Relaxed surfaces of HoTaN2 (P63/mmc)

Miller indices refer to the conventional cell with roughly a = 3.2 Å, c = 11.2 Å. A slab's termination, or an adsorbate's site, needn't be the most stable one. Unless it was free, the lattice is the bulk crystal's, which may come from another functional.

A (10-10) slab (8 Ho, 16 N and 8 Ta atoms), relaxed in r2SCAN:
32
Lattice="3.1604 0 0 0 11.0156 0 0 0 27.2004" pbc="T T F"
Ta 1.58 8.262 7.988
N 0 6.941 8.572
N 0 9.582 8.572
Ho 1.58 0.036 9.425
Ho 1.58 5.472 9.425
N 0 1.431 10.429
N 0 4.077 10.429
Ta 0 8.262 10.462
Ta 1.58 2.754 11.303
N 1.58 6.938 11.29
N 1.58 9.585 11.29
Ho 0 5.511 12.224
Ho 0 11.013 12.224
N 1.58 1.463 13.125
N 1.58 4.045 13.125
Ta 1.58 8.262 13.176
Ta 0 2.754 14.025
N 0 6.971 14.076
N 0 9.553 14.076
Ho 1.58 0.003 14.976
Ho 1.58 5.505 14.976
N 0 1.43 15.911
N 0 4.078 15.911
Ta 0 8.262 15.897
Ta 1.58 2.754 16.738
N 1.58 6.939 16.771
N 1.58 9.585 16.771
Ho 0 5.544 17.775
Ho 0 10.98 17.775
N 1.58 1.433 18.628
N 1.58 4.075 18.628
Ta 0 2.754 19.213

A (10-10) slab with H added as an adsorbate (1 H, 16 Ho, 32 N and 16 Ta atoms), relaxed in r2SCAN with the first 32 atoms held:
65
Lattice="6.3209 0 0 0 11.0156 0 0 0 27.2004" pbc="T T F"
Ta 1.58 8.262 6.738
Ta 4.741 8.262 6.738
N 0 6.941 7.322
N 3.16 6.941 7.322
N 0 9.582 7.322
N 3.16 9.582 7.322
Ho 1.58 0.036 8.175
Ho 4.741 0.036 8.175
Ho 1.58 5.472 8.175
Ho 4.741 5.472 8.175
N 0 1.431 9.179
N 3.16 1.431 9.179
N 0 4.077 9.179
N 3.16 4.077 9.179
Ta 0 8.262 9.212
Ta 3.16 8.262 9.212
N 1.58 6.938 10.04
N 4.741 6.938 10.04
N 1.58 9.585 10.04
N 4.741 9.585 10.04
Ta 1.58 2.754 10.053
Ta 4.741 2.754 10.053
Ho 0 5.511 10.974
Ho 3.16 5.511 10.974
Ho 0 11.013 10.974
Ho 3.16 11.013 10.974
N 1.58 1.463 11.875
N 4.741 1.463 11.875
N 1.58 4.045 11.875
N 4.741 4.045 11.875
Ta 1.58 8.262 11.926
Ta 4.741 8.262 11.926
Ta 3.161 2.754 12.775
Ta 6.32 2.754 12.775
N 0 6.969 12.825
N 3.16 6.969 12.825
N 0 9.554 12.825
N 3.16 9.554 12.825
Ho 1.58 0.008 13.725
Ho 4.741 0.007 13.724
Ho 1.58 5.5 13.725
Ho 4.741 5.501 13.724
Ta 0.001 8.262 14.647
Ta 3.16 8.262 14.647
N 0 1.432 14.665
N 3.16 1.432 14.665
N 0 4.076 14.665
N 3.16 4.076 14.665
Ta 1.58 2.754 15.505
Ta 4.741 2.754 15.476
N 1.58 6.937 15.517
N 4.741 6.941 15.518
N 1.58 9.586 15.517
N 4.741 9.583 15.518
Ho 3.165 5.54 16.528
Ho 6.316 5.54 16.528
Ho 3.165 10.984 16.528
Ho 6.316 10.984 16.528
N 1.58 1.425 17.294
N 1.58 4.083 17.294
N 4.741 1.445 17.375
N 4.741 4.063 17.375
Ta 0.023 2.754 18.011
Ta 3.138 2.754 18.011
H 1.58 2.754 19.324

A (10-10) slab with H added as an adsorbate (1 H, 16 Ho, 32 N and 16 Ta atoms), relaxed in r2SCAN with the first 32 atoms held:
65
Lattice="6.3209 0 0 0 11.0156 0 0 0 27.2004" pbc="T T F"
Ta 1.58 8.262 6.738
Ta 4.741 8.262 6.738
N 0 6.941 7.322
N 3.16 6.941 7.322
N 0 9.582 7.322
N 3.16 9.582 7.322
Ho 1.58 0.036 8.175
Ho 4.741 0.036 8.175
Ho 1.58 5.472 8.175
Ho 4.741 5.472 8.175
N 0 1.431 9.179
N 3.16 1.431 9.179
N 0 4.077 9.179
N 3.16 4.077 9.179
Ta 0 8.262 9.212
Ta 3.16 8.262 9.212
N 1.58 6.938 10.04
N 4.741 6.938 10.04
N 1.58 9.585 10.04
N 4.741 9.585 10.04
Ta 1.58 2.754 10.053
Ta 4.741 2.754 10.053
Ho 0 5.511 10.974
Ho 3.16 5.511 10.974
Ho 0 11.013 10.974
Ho 3.16 11.013 10.974
N 1.58 1.463 11.875
N 4.741 1.463 11.875
N 1.58 4.045 11.875
N 4.741 4.045 11.875
Ta 1.58 8.262 11.926
Ta 4.741 8.262 11.926
Ta 0 2.754 12.774
Ta 3.16 2.754 12.778
N 0 6.971 12.827
N 3.16 6.969 12.823
N 0 9.553 12.827
N 3.16 9.554 12.823
Ho 1.578 0.001 13.723
Ho 4.743 0.001 13.723
Ho 1.578 5.506 13.723
Ho 4.743 5.506 13.723
Ta 3.16 8.262 14.643
N 0 1.426 14.668
N 3.16 1.424 14.657
N 0 4.081 14.668
N 3.16 4.084 14.658
Ta 0 8.262 14.652
Ta 1.583 2.754 15.487
Ta 4.738 2.754 15.487
N 1.579 6.941 15.521
N 4.742 6.941 15.521
N 1.578 9.583 15.52
N 4.743 9.583 15.52
Ho 0 5.538 16.54
Ho 3.16 5.551 16.506
Ho 0 10.985 16.54
Ho 3.16 10.973 16.504
N 1.582 1.437 17.362
N 4.739 1.437 17.362
N 1.582 4.07 17.364
N 4.739 4.07 17.364
Ta 3.16 2.752 17.907
Ta 0 2.754 18.021
H 0 2.716 19.869

A (10-10) slab with N added as an adsorbate (16 Ho, 33 N and 16 Ta atoms), relaxed in r2SCAN with the first 32 atoms held:
65
Lattice="6.3209 0 0 0 11.0156 0 0 0 27.2004" pbc="T T F"
Ta 1.58 8.262 6.738
Ta 4.741 8.262 6.738
N 0 6.941 7.322
N 3.16 6.941 7.322
N 0 9.582 7.322
N 3.16 9.582 7.322
Ho 1.58 0.036 8.175
Ho 4.741 0.036 8.175
Ho 1.58 5.472 8.175
Ho 4.741 5.472 8.175
N 0 1.431 9.179
N 3.16 1.431 9.179
N 0 4.077 9.179
N 3.16 4.077 9.179
Ta 0 8.262 9.212
Ta 3.16 8.262 9.212
N 1.58 6.938 10.04
N 4.741 6.938 10.04
N 1.58 9.585 10.04
N 4.741 9.585 10.04
Ta 1.58 2.754 10.053
Ta 4.741 2.754 10.053
Ho 0 5.511 10.974
Ho 3.16 5.511 10.974
Ho 0 11.013 10.974
Ho 3.16 11.013 10.974
N 1.58 1.463 11.875
N 4.741 1.463 11.875
N 1.58 4.045 11.875
N 4.741 4.045 11.875
Ta 1.58 8.262 11.926
Ta 4.741 8.262 11.926
Ta 0 2.754 12.78
Ta 3.16 2.754 12.78
N 3.162 6.971 12.827
N 6.32 6.971 12.827
N 3.162 9.552 12.827
N 6.32 9.552 12.827
Ho 1.58 0.01 13.721
Ho 4.741 0.004 13.721
Ho 1.58 5.497 13.721
Ho 4.741 5.503 13.722
N 0.012 1.427 14.658
N 3.149 1.427 14.658
N 0.012 4.08 14.658
N 3.149 4.08 14.658
Ta 3.162 8.262 14.654
Ta 6.319 8.262 14.654
Ta 4.741 2.754 15.447
Ta 1.58 2.754 15.538
N 1.58 6.939 15.518
N 4.741 6.933 15.526
N 1.58 9.584 15.518
N 4.741 9.59 15.525
Ho 0.017 5.518 16.512
Ho 3.144 5.518 16.513
Ho 0.017 11.005 16.512
Ho 3.144 11.005 16.512
N 4.741 1.446 17.206
N 4.741 4.061 17.206
N 1.58 1.436 17.459
N 1.58 4.071 17.459
Ta 3.316 2.754 18.09
Ta 6.165 2.754 18.09
N 4.741 2.753 19.436
